Relaxed structures: In0.8125Al0.1875As/AlAs0.375Sb0.625 on InP(001)

Each layer is strained to the substrate's lattice, and an alloy is one quasirandom cell.

A superlattice of the two layers (Al29As35In19Sb13), relaxed in r2SCAN:
96
Lattice="8.3226 0 0 0 8.3226 0 0 0 36.5635" pbc="T T T"
In 4.156 8.308 0.65
In 0 4.116 0.718
Al 4.153 4.17 0.65
In 8.321 0.046 0.763
As 2.199 4.15 2.136
As 6.12 4.25 2.179
As 2.118 0.014 2.272
As 6.196 8.231 2.313
Al 6.199 6.201 3.732
In 2.145 2.125 3.789
In 6.183 2.117 3.75
In 2.118 6.201 3.764
As 8.214 6.224 5.171
As 8.317 2.088 5.266
As 4.268 6.135 5.297
As 4.174 2.183 5.425
Al 4.181 4.188 6.831
In 8.308 4.181 6.819
In 4.177 8.29 6.829
In 8.304 8.296 6.814
As 2.184 4.179 8.283
As 6.141 4.166 8.303
As 2.087 8.313 8.402
As 6.235 8.32 8.423
In 6.206 2.123 9.943
In 6.203 6.203 9.943
In 2.126 2.124 9.952
In 2.124 6.206 9.953
As 8.31 2.101 11.488
As 8.316 6.221 11.461
As 4.187 2.188 11.62
As 4.174 6.139 11.599
In 8.283 8.304 13.037
Al 4.196 4.179 13.089
In 8.288 4.179 13.079
In 4.199 8.312 13.08
As 2.178 4.17 14.485
As 6.147 4.264 14.641
As 2.066 8.32 14.566
As 6.255 8.221 14.722
In 2.08 2.106 16.081
In 2.099 6.222 16.105
In 6.242 2.1 16.169
Al 6.229 6.224 16.181
As 8.268 6.222 17.637
As 0.044 2.099 17.728
As 4.116 2.083 17.711
As 4.223 6.242 17.665
Al 4.075 0.006 19.035
Al 4.075 4.16 19.041
Al 0.095 8.302 19.034
Al 0.094 4.182 19.066
Sb 6.239 0.015 20.541
As 2.098 4.167 20.529
As 2.091 8.317 20.515
Sb 6.232 4.147 20.555
Al 2.153 6.244 21.918
Al 2.089 2.079 21.95
Al 6.138 6.245 22.105
Al 6.243 2.078 22.159
As 0.05 2.08 23.444
As 4.116 2.079 23.444
Sb 0.033 6.244 23.524
As 4.099 6.244 23.467
Al 4.136 0.008 24.845
Al 4.136 4.153 24.845
Al 0.017 0.14 24.969
Al 0.017 4.022 24.969
Sb 2.119 0.046 26.526
Sb 6.199 0.045 26.517
Sb 2.117 4.115 26.529
Sb 6.2 4.117 26.521
Al 2.079 6.245 28.055
Al 6.247 6.245 28.095
Al 2.193 2.078 28.184
Al 6.113 2.078 28.217
Sb 0.022 2.069 29.693
As 4.123 2.079 29.692
Sb 4.133 6.243 29.685
Sb 0.035 6.252 29.704
Al 4.061 0.116 31.186
Al 4.063 4.045 31.18
Al 0.119 0.008 31.34
Al 0.124 4.152 31.299
Sb 6.19 0.044 32.749
As 2.135 4.114 32.737
Sb 6.215 4.115 32.712
As 2.153 0.045 32.768
Al 2.222 6.226 34.082
Al 2.112 2.095 34.242
Al 6.074 6.224 34.252
Al 6.234 2.097 34.392
Sb 0.028 6.256 35.553
As 0.035 2.069 35.65
As 4.145 2.177 35.727
As 4.101 6.14 35.694
